Relaxed structures: amorphous C89H11 at 2.310 g/cm³

A learned potential made each cell by melting and quenching, and DFT then relaxed it at 0 K.

A cell of the glass, at a fixed density (C96H12), relaxed in r2SCAN+rVV10:
108
Lattice="9.4263 0 0 0 9.4263 0 0 0 9.4263" pbc="T T T"
C 5.06 4.067 0.009
C 8.798 1.273 0.097
C 5.102 0.489 0.27
C 2.308 5.125 0.26
C 3.423 6.2 0.255
C 8.384 4.159 0.521
C 7.94 5.49 0.484
C 2.818 7.528 0.461
C 5.134 1.806 0.654
C 6.488 8.133 0.85
C 1.484 0.51 1.094
C 0.276 1.286 1.242
C 4.666 4.431 1.313
C 5.464 9.037 1.284
C 2.017 4.723 1.502
C 6.344 6.96 1.464
C 4.08 5.798 1.615
C 7.247 5.922 1.606
C 8.498 3.452 1.728
C 2.365 7.849 1.725
H 1.281 3.983 1.782
H 9.37 6.262 1.883
C 4.832 2.133 1.987
C 2.041 9.12 2.114
C 9.171 2.256 2.16
C 5.165 6.621 2.223
C 4.665 3.506 2.324
C 2.784 5.574 2.495
C 0.407 6.93 2.583
C 1.926 6.852 2.734
C 5.199 9.275 2.659
C 7.336 5.299 2.842
C 4.604 1.109 2.889
C 8.11 4.154 2.88
H 8.06 7.998 3.016
C 9.128 7.926 3.19
C 9.072 2.234 3.613
C 4.088 3.835 3.575
C 1.828 9.071 3.572
C 5.478 6.83 3.702
C 3.373 5.135 3.85
C 5.589 8.461 3.791
C 0.322 9.102 3.889
C 8.454 3.431 4.003
C 6.703 5.864 3.999
C 2.041 7.546 4.056
C 3.956 1.416 4.181
C 8.886 0.921 4.264
C 3.546 2.812 4.292
C 4.149 6.41 4.323
C 2.795 0.381 4.543
H 1.294 5.027 4.595
C 7.48 0.634 4.678
H 1.222 7.275 4.713
C 3.34 7.423 4.682
C 2.301 4.723 4.906
C 6.501 1.689 5.039
C 2.41 3.234 5.005
C 5.16 9.022 5.132
C 5.12 1.106 5.224
C 7.023 5.331 5.216
C 0.306 0.185 5.321
C 7.925 3.902 5.287
C 3.677 8.711 5.295
C 1.736 0.878 5.541
C 1.53 2.345 5.514
C 6.802 2.925 5.65
H 9.081 6.59 5.723
C 7.5 8.972 5.675
H 2.511 5.203 5.87
H 4.711 1.394 6.193
C 8.745 8.916 6.237
C 6.156 8.549 6.255
C 9.004 3.706 6.372
C 6.206 5.785 6.367
C 0.565 2.737 6.498
H 1.096 6.449 6.738
C 5.743 7.096 6.724
C 3.246 8.956 6.697
C 2.295 0.46 6.824
C 0.019 6.66 6.754
C 6.157 3.333 6.898
H 7.725 1.329 7.102
C 5.778 4.69 7.18
C 9.156 8.038 7.382
C 6.022 0.059 7.463
C 8.804 4.369 7.583
C 8.777 5.729 7.673
C 4.652 7.173 7.677
C 0.799 2.049 7.767
H 0.66 8.423 7.791
C 6.975 1.14 7.863
C 3.901 8.461 7.912
C 1.719 0.992 8
C 6.154 2.431 7.961
C 5.023 9.392 8.328
C 5.09 4.97 8.373
C 4.375 6.147 8.528
C 8.249 7.732 8.61
C 9.29 2.354 8.731
C 8.787 3.621 8.755
H 1.861 4.768 8.764
C 8.253 6.313 8.8
C 2.859 8.526 8.983
C 7.73 0.602 9.083
C 5.477 2.775 9.148
C 2.001 0.254 9.183
C 7.529 8.595 9.384

A cell of the glass, at a fixed density (C97H12), relaxed in r2SCAN+rVV10:
109
Lattice="9.4586 0 0 0 9.4586 0 0 0 9.4586" pbc="T T T"
H 8.658 4.696 0.112
C 6.297 6.334 0.082
C 0.17 0.197 0.189
C 3.972 5.746 0.408
H 7.288 3.55 0.493
C 1.403 5.763 0.459
C 7.59 6.706 0.458
C 9.196 8.422 0.604
C 6.241 1.46 0.779
C 1.65 4.295 0.755
C 2.721 6.543 0.799
C 5.014 0.593 0.902
C 1.023 1.11 0.999
C 5.168 6.158 0.951
H 6.743 8.741 0.983
H 6.313 2.319 1.437
C 6.3 0.085 1.544
H 8.726 2.301 1.49
H 4.246 0.895 1.591
C 8.265 6.216 1.593
C 0.331 6.281 1.552
C 0.517 7.766 1.556
C 1.912 0.288 1.926
C 0.134 1.889 2.013
C 1.71 8.339 1.998
C 1.302 4.148 2.052
C 5.172 6.951 2.176
C 2.682 7.171 2.217
H 3.86 3.882 2.512
C 4.018 7.577 2.623
C 0.911 5.48 2.691
C 0.839 3.001 2.817
C 7.612 6.369 2.765
C 2.604 1.063 2.913
C 6.366 7.084 2.907
H 8.874 0.001 3.006
C 6.437 9.435 3.009
C 9.145 1.034 3.245
C 2.011 6.288 3.267
C 4.284 4.015 3.508
C 3.661 0.527 3.596
C 9.22 3.708 3.62
C 1.785 2.158 3.723
C 6.505 8.261 3.723
C 3.884 8.532 3.691
C 6.627 1.186 3.799
C 7.967 1.763 3.844
C 8.023 3.185 3.838
C 5.597 3.421 3.758
C 0.014 5.112 3.849
C 5.488 2.05 3.903
C 6.838 3.971 4.034
C 8.212 5.953 4.048
C 0.765 1.214 4.299
C 4.434 1.277 4.527
C 3.56 3.811 4.644
C 6.974 5.252 4.586
C 1.927 6.268 4.646
H 8.501 6.805 4.656
C 2.467 2.915 4.796
C 0.868 5.351 5.047
C 3.504 8.188 4.959
C 7.398 1.156 5.106
C 6.989 8.201 5.105
C 7.859 9.271 5.429
C 6.091 5.842 5.495
C 2.689 7.116 5.487
C 0.691 0.851 5.601
H 0.261 8.206 5.556
C 4.656 0.721 5.753
C 4.074 4.161 5.964
C 6.644 7.133 5.96
C 3.87 9.067 6.032
C 9.244 9.118 5.952
C 2.308 2.65 6.163
C 0.39 4.961 6.261
C 5.046 5.149 6.3
C 6.792 1.735 6.383
C 1.435 1.618 6.62
C 5.586 1.151 6.704
C 2.598 7.397 6.84
C 3.206 3.519 6.911
C 9.086 4.229 7.218
C 3.475 8.482 7.186
C 6.939 7.193 7.334
C 8.937 8.955 7.391
C 0.511 5.204 7.627
C 7.443 2.13 7.698
C 5.014 5.533 7.677
H 8.303 1.459 7.791
C 7.981 8.035 7.918
C 1.175 1.352 7.953
C 8.108 3.459 7.975
C 5.448 0.921 8.115
C 2.083 6.973 8.069
C 6.081 6.386 8.159
C 0.204 0.36 8.279
C 3.117 3.947 8.268
C 1.184 6.011 8.489
C 4.021 5.039 8.593
C 3.708 8.602 8.596
C 6.475 1.58 8.765
C 4.62 0.138 9.01
C 2.836 7.567 9.126
C 1.852 1.893 9.24
C 2.174 3.399 9.237
C 8.009 3.912 9.241
H 2.827 1.384 9.252
C 8.269 7.704 9.25

A cell of the glass, at a fixed density (C97H12), relaxed in r2SCAN+rVV10:
109
Lattice="9.4586 0 0 0 9.4586 0 0 0 9.4586" pbc="T T T"
C 4.842 6.372 0.301
C 5.713 7.543 0.324
C 0.033 6.743 0.417
C 1.614 1.942 0.453
C 3.771 4.226 0.514
H 4.449 0.254 0.586
C 0.371 1.338 0.635
C 1.294 7.601 0.572
C 3.553 9.101 0.579
H 8.62 7.353 0.664
H 7.326 5.474 0.912
C 7.366 9.172 1.138
C 1.321 4.617 1.247
C 4.337 5.5 1.231
C 3.831 2.974 1.428
C 6.434 2.993 1.382
C 8.094 4.846 1.355
C 0.001 5.546 1.387
C 6.303 8.247 1.415
C 2.585 2.07 1.48
H 1.002 3.664 1.659
C 7.707 3.644 1.825
C 2.018 7.67 1.758
C 3.253 8.389 1.787
C 0.031 0.883 1.929
C 5.234 2.738 1.957
H 2.004 5.028 1.992
C 8.227 0.26 2.193
H 8.43 2.996 2.317
C 4.65 5.617 2.608
C 2.282 1.609 2.722
C 0.061 6.374 2.671
C 1.21 7.192 2.817
C 5.754 8.03 2.821
C 0.941 1.154 3.024
C 4.252 3.148 2.962
C 4.175 8.376 3.004
C 5.571 6.507 3.16
C 7.759 0.202 3.505
C 4.261 4.542 3.632
C 3.435 2.004 3.669
H 0.38 4.721 3.723
C 8.661 6.552 3.798
C 6.566 8.883 3.833
H 4.074 1.154 3.884
C 1.205 7.76 4.092
C 6.232 5.741 4.209
C 0.387 1.289 4.319
C 2.938 4.823 4.266
C 7.614 5.609 4.345
C 3.739 8.371 4.329
H 2.619 5.845 4.4
C 8.434 1.099 4.473
C 9.436 4.207 4.576
C 5.391 4.714 4.691
C 9.353 7.472 4.659
C 2.586 2.448 4.753
C 2.251 3.789 4.843
C 8.034 4.321 4.774
C 2.403 8.081 4.777
C 6.023 9.163 5.063
C 7.424 1.815 5.271
C 7.196 3.29 5.301
C 1.483 1.621 5.403
C 0.9 3.777 5.406
C 6.302 1.017 5.551
C 5.837 3.691 5.571
C 4.736 8.614 5.636
H 1.815 0.679 5.837
C 9.223 8.03 5.945
C 2.28 7.775 6.147
C 5.138 1.473 6.23
C 0.991 2.665 6.368
C 4.991 2.846 6.449
C 4.684 7.357 6.51
C 4.278 0.418 6.637
C 0.995 7.976 6.593
C 3.362 7.104 6.84
C 8.389 8.063 7.295
C 7.043 5.881 7.524
C 5.669 6.685 7.524
C 4.175 3.176 7.565
C 8.18 6.613 7.606
C 1.081 2.978 7.667
C 3.393 0.715 7.754
C 0.175 4.097 7.943
C 3.221 6.091 7.858
C 0.539 7.915 7.928
C 0.777 5.31 8.013
H 9.237 0.972 8.053
C 3.333 2.141 8.088
C 7.081 4.555 8.118
C 8.275 3.688 8.212
C 7.288 8.657 8.212
C 2.196 5.319 8.323
C 0.008 6.496 8.341
C 4.613 5.834 8.37
C 6.18 7.798 8.479
C 4.643 4.274 8.6
C 6.051 3.885 8.707
C 7.917 2.47 8.776
C 2.065 2.716 8.756
C 2.765 9.169 8.845
C 1.557 8.368 8.916
C 8.741 1.184 9.008
H 5.863 1.763 9.125
C 7.757 0.019 9.269
C 6.518 2.619 9.305
C 2.323 4.313 9.447

A cell of the glass, at a fixed density (C97H12), relaxed in r2SCAN+rVV10:
109
Lattice="9.4586 0 0 0 9.4586 0 0 0 9.4586" pbc="T T T"
H 2.129 1.721 0.132
C 0.91 4.948 0.199
C 4.85 0.619 0.276
C 7.094 3.601 0.335
C 3.873 3.919 0.334
C 7.768 8.66 0.506
C 9.218 8.795 0.533
C 1.559 2.484 0.661
C 5.728 1.695 0.76
C 6.376 6.054 0.881
C 2.169 6.787 1.002
C 5.71 7.35 1.033
C 1.273 5.738 1.344
C 4.342 7.956 1.336
C 3.863 3.671 1.547
C 6.998 8.022 1.462
C 4.314 9.451 1.596
C 7.026 3.89 1.695
C 0.423 9.04 1.782
C 1.076 2.11 1.887
C 3.165 7.23 1.872
C 6.799 5.271 2.004
C 5.886 1.794 2.128
C 2.988 0.482 2.321
C 1.466 0.64 2.314
C 6.711 2.839 2.608
C 1.251 5.383 2.683
C 7.462 7.411 2.669
C 5.138 0.667 2.76
C 0.339 2.912 2.791
C 3.653 3.519 2.95
C -0.001 8.732 3.05
C 7.076 6.091 3.111
C 3.015 7.02 3.238
C 0.845 4.163 3.339
H 3.492 4.483 3.423
H 5.754 9.451 3.359
C 3.811 1.015 3.483
C 8.45 7.89 3.512
C 1.959 6.181 3.621
C 8.835 2.279 3.68
C 0.834 0.301 3.753
C 3.459 2.425 3.795
C 7.451 2.705 3.82
C 4.076 7.318 4.203
C 9.226 1.147 4.332
C 7.671 5.895 4.408
H 4.573 6.399 4.506
H 1.596 9.442 4.468
H 7.518 0.008 4.557
C 1.277 4.257 4.668
C 8.366 7.122 4.733
C 3.666 0.24 4.768
C 1.738 5.593 4.92
H 1.925 8.004 5.04
C 4.27 8.424 4.993
C 2.804 2.391 5.103
C 6.844 2.63 5.122
C 8.182 0.547 5.261
C 7.507 4.964 5.415
H 6.068 6.66 5.519
C 1.839 3.256 5.55
C 6.405 3.956 5.638
C 3.127 1.09 5.891
C 7.325 1.606 5.855
C 1.988 7.63 6.041
C 8.366 7.582 6.036
C 1.854 6.243 6.114
C 4.889 8.161 6.325
H 3.678 3.416 6.401
C 5.441 6.831 6.381
C 8.436 8.981 6.369
C 5.455 4.35 6.566
C 1.947 0.508 6.699
C 8.089 5.242 6.688
C 4.357 1.018 6.839
C 1.48 3.284 6.993
H 1.677 5.742 7.05
C 2.046 8.539 7.035
C 5.131 5.679 7.057
C 8.075 6.637 7.069
C 0.769 1.041 7.154
C 0.31 2.413 7.2
C 4.414 3.475 7.192
C 7.392 1.584 7.318
C 4.877 9.177 7.254
C 4.936 2.12 7.386
C 8.474 2.748 7.446
C 9.288 9.447 7.645
C 7.842 0.126 7.654
C 8.054 4.193 7.662
C 6.21 2.063 7.986
C 2.118 3.724 8.096
C 4.115 5.658 8.067
C 3.593 4.211 8.323
C 7.424 7.049 8.253
C 1.716 8.143 8.414
C 7.1 8.615 8.599
C 3.818 6.826 8.708
C 5.421 8.979 8.686
H 0.793 5.566 8.77
C 0.431 8.695 8.75
C 7.531 4.599 8.866
C 7.098 5.942 9.129
C 2.449 7.222 9.104
H 3.999 1.037 9.19
C 6.415 2.487 9.328
C 4.811 7.755 9.343
C 1.365 3.673 9.377

A cell of the glass, at a fixed density (C97H12), relaxed in r2SCAN+rVV10:
109
Lattice="9.4586 0 0 0 9.4586 0 0 0 9.4586" pbc="T T T"
H 6.275 0.478 0.116
C 0.358 0.521 0.151
C 1.911 7.613 0.183
C 0.044 2.924 0.313
C 7.168 6.123 0.335
C 4.312 9.141 0.608
C 5.561 4.233 0.791
C 5.75 9.292 0.812
C 2.828 2.578 0.926
C 0.891 5.294 0.879
H 8.08 6.119 0.924
C 1.406 0.363 1.024
C 6.209 5.374 1.154
H 7.065 2.053 1.315
C 1.94 8.394 1.417
C 2.181 1.447 1.495
C 8.025 8.363 1.484
C 6.472 8.449 1.593
H 8.347 9.398 1.602
C 3.483 8.562 1.694
C 9.092 2.718 1.77
C 4.891 3.479 1.841
C 7.692 2.58 2.031
C 3.505 3.308 1.976
C 1.267 5.238 2.263
H 3.82 6.431 2.313
C 4.206 7.435 2.399
H 2.557 1.285 2.498
C 6.409 6.092 2.489
C 5.766 7.525 2.539
C 1.225 7.776 2.683
C 0.446 2.939 2.822
C 8.947 7.79 2.823
C 5.615 3.322 2.988
C 7.031 3.259 3.015
C 1.676 6.349 3.009
C 2.886 3.718 3.148
C 1.418 3.963 3.071
C 3.554 8.592 3.232
C 7.474 5.712 3.361
C 8.567 6.548 3.713
C 5.923 8.493 3.726
C 8.493 8.841 3.746
C 2.014 8.555 3.785
C 4.717 9.108 3.987
C 3.724 4.308 4.127
C 7.398 4.276 4.072
C 0.41 3.366 4.222
C 5.064 3.873 4.168
C 2.399 6.329 4.246
C 7.164 9.063 4.163
C 1.297 0.326 4.261
C 9.331 0.305 4.349
C 3.417 5.509 4.767
C 1.935 1.334 4.879
C 8.593 3.986 4.898
C 6.091 4.447 4.915
C 9.262 6.358 4.996
C 2.108 7.626 4.955
C 4.601 0.566 5.102
C 7.192 0.722 5.064
C 8.532 1.13 5.204
C 1.131 2.51 5.385
C 3.284 1.271 5.499
C 0.89 7.044 5.639
C 5.915 1.058 5.728
C 9.042 5.147 5.674
C 4.407 6.036 5.683
C 5.718 5.49 5.824
C 3.04 8.122 6.087
C 3.724 0.008 6.22
C 9.237 2.028 6.183
C 2.176 3.19 6.239
C 3.346 2.492 6.292
C 8.382 3.255 6.33
C 4.251 7.258 6.317
C 5.822 2.18 6.678
H 2.064 4.145 6.728
H 8.765 8.902 6.664
C 6.531 6.037 6.834
C 9.121 4.462 6.892
C 6.998 3.048 7.005
C 1.217 6.935 7.035
C 4.496 2.73 7.059
H 7.441 5.535 7.054
C 5.852 0.71 7.242
C 5.139 7.866 7.2
C 2.241 7.861 7.306
C 9.104 0.001 7.524
C 9.406 1.344 7.507
C 4.625 9.287 7.491
C 6.28 7.134 7.649
H 6.79 0.425 7.703
C 0.235 4.846 8.11
C 0.872 6.097 8.118
C 6.779 3.683 8.206
H 2.509 2.146 8.389
C 4.363 3.135 8.405
C 2.615 8.251 8.568
H 7.572 4.244 8.67
C 3.795 9.093 8.786
C 0.116 1.796 8.937
C 5.574 3.676 8.933
C 7.202 7.149 8.869
C 9.072 8.97 8.856
C 3.154 2.718 9.046
C 0.333 4.277 9.438
C 1.27 6.404 9.445
C 8.207 8.096 9.431

A cell of the glass, at a fixed density (C97H12), relaxed in r2SCAN+rVV10:
109
Lattice="9.4586 0 0 0 9.4586 0 0 0 9.4586" pbc="T T T"
C 1.505 4.417 0.078
C 7.637 3.4 0.344
C 1.011 5.782 0.334
C 7.621 4.807 0.401
C 2.014 1.184 0.46
C 7.952 0.519 0.811
C 4.261 7.69 0.915
C 4.779 6.329 1.023
C 8.861 8.784 1.063
H 4.926 2.407 1.152
C 4.91 3.485 1.162
C 1.872 9.265 1.168
C 1.896 3.655 1.268
C 2.315 2.254 1.365
C 0.483 6.056 1.613
C 7.88 2.885 1.662
C 7.874 5.2 1.694
C 8.549 6.491 1.823
C 0.578 9.206 1.85
H 5.689 0.923 2.094
C 7.831 1.451 2.074
C 8.14 7.778 2.059
C 4.054 8.392 2.079
C 2.958 0.02 2.281
C 4.967 4.196 2.328
C 4.833 5.643 2.258
C 8.163 3.977 2.427
C 2.896 1.634 2.489
C 1.789 4.305 2.544
C 6.517 1.106 2.787
C 0.924 5.446 2.773
C 0.36 0.243 3.198
C 8.79 1.175 3.268
C 4.268 7.713 3.32
C 7.453 8.066 3.295
H 8.626 3.966 3.385
C 4.719 6.386 3.426
C 5.454 3.611 3.523
C 2.53 9.032 3.601
C 6.76 9.287 3.641
C 2.892 2.382 3.699
C 2.242 3.645 3.672
C 6.086 2.213 3.821
C 0.383 5.729 4.105
C 1.346 9.19 4.245
C 3.493 8.327 4.309
C 7.611 7.071 4.361
C 8.509 1.917 4.506
C 5.858 4.521 4.49
C 7.299 2.706 4.632
C 5.06 5.776 4.673
C 8.536 6.065 4.66
C 6.08 0.047 4.845
C 5.413 1.259 4.847
H 2.251 6.206 4.755
C 2.014 4.144 4.977
C 3.154 2.167 5.092
C 7.095 4.021 5.089
C 1.462 5.522 5.117
H 6.866 7.153 5.14
H 0.808 1.152 5.382
C 4.25 1.517 5.633
C 9.346 1.672 5.556
C 8.148 4.89 5.631
C 2.98 8.092 5.576
C 1.676 8.661 5.628
H 5.915 8.769 5.624
C 2.413 3.184 5.903
C 4.757 6.255 5.938
H 4.938 3.575 6.137
C 1.306 5.817 6.585
C 3.641 7.205 6.57
C 8.823 4.305 6.779
C 8.91 1.81 6.886
C 4.15 1.417 7.041
C 5.189 4.1 7.035
C 5.299 5.479 7.007
C 1.157 8.459 7.013
C 0.593 4.723 7.249
C 2.579 6.309 7.233
C 2.291 3.124 7.335
C 8.329 2.998 7.405
C 1.316 7.04 7.495
C 8.862 0.773 7.811
C 3.019 1.955 7.861
H 7.914 6.747 7.852
C 4.201 7.914 7.927
C 0.127 9.032 7.957
C 4.497 2.127 8.116
C 1.477 3.951 8.14
H 2.976 5.728 8.056
C 5.596 7.652 8.15
C 5.089 3.422 8.224
C 5.529 6.19 8.17
C 1.671 9.204 8.218
C 2.182 1.043 8.607
C 7.883 7.549 8.582
C 7.824 2.643 8.679
C 6.722 8.304 8.69
C 7.995 1.18 8.896
H 7.59 5.429 8.995
C 0.959 7.076 8.988
C 3.538 8.03 9.138
C 9.153 8.042 9.103
C 6.803 0.213 9.315
H 5.86 0.737 9.437
C 5.025 4.155 9.413
C 5.148 5.572 9.367
C 2.071 8.285 9.352
